Relaxed crystal structures

CrReO5 (P4/n), relaxed in r2SCAN+U:
{"group": "P4/n", "origin": 2, "cell": {"a": 6.789, "c": 3.787}, "sites": [["Cr", "2c", 0.25, 0.25, 0.7629], ["Re", "2b", 0.25, 0.75, 0.5], ["O", "2c", 0.25, 0.25, 0.2624], ["O", "8g", 0.2951, 0.5436, 0.7559]]}

BeCrO2 (P42/mmc), relaxed in r2SCAN+U:
{"group": "P4_2/mmc", "cell": {"a": 2.806, "c": 9.232}, "sites": [["Cr", "2a", 0, 0, 0], ["Be", "2f", 0.5, 0.5, 0.25], ["O", "4i", 0, 0.5, 0.1521]]}

Be2CrO3 (P42/mmc), relaxed in r2SCAN+U:
{"group": "P4_2/mmc", "cell": {"a": 2.765, "c": 13.024}, "sites": [["Cr", "2c", 0, 0.5, 0], ["Be", "4i", 0, 0.5, 0.321], ["O", "4h", 0.5, 0.5, 0.1087], ["O", "2e", 0, 0, 0.25]]}

Be4CrO5 (P42/mmc), relaxed in r2SCAN+U:
{"group": "P4_2/mmc", "cell": {"a": 2.732, "c": 20.62}, "sites": [["Cr", "2c", 0, 0.5, 0], ["Be", "4i", 0, 0.5, 0.386], ["Be", "4i", 0, 0.5, 0.2047], ["O", "4g", 0, 0, 0.0691], ["O", "4h", 0.5, 0.5, 0.1594], ["O", "2e", 0, 0, 0.25]]}

Be4CrO5 (P42/mmc), relaxed in PBE+U:
{"group": "P4_2/mmc", "cell": {"a": 2.76, "c": 20.759}, "sites": [["Cr", "2c", 0, 0.5, 0], ["Be", "4i", 0, 0.5, 0.3858], ["Be", "4i", 0, 0.5, 0.2048], ["O", "4g", 0, 0, 0.0695], ["O", "4h", 0.5, 0.5, 0.1595], ["O", "2e", 0, 0, 0.25]]}
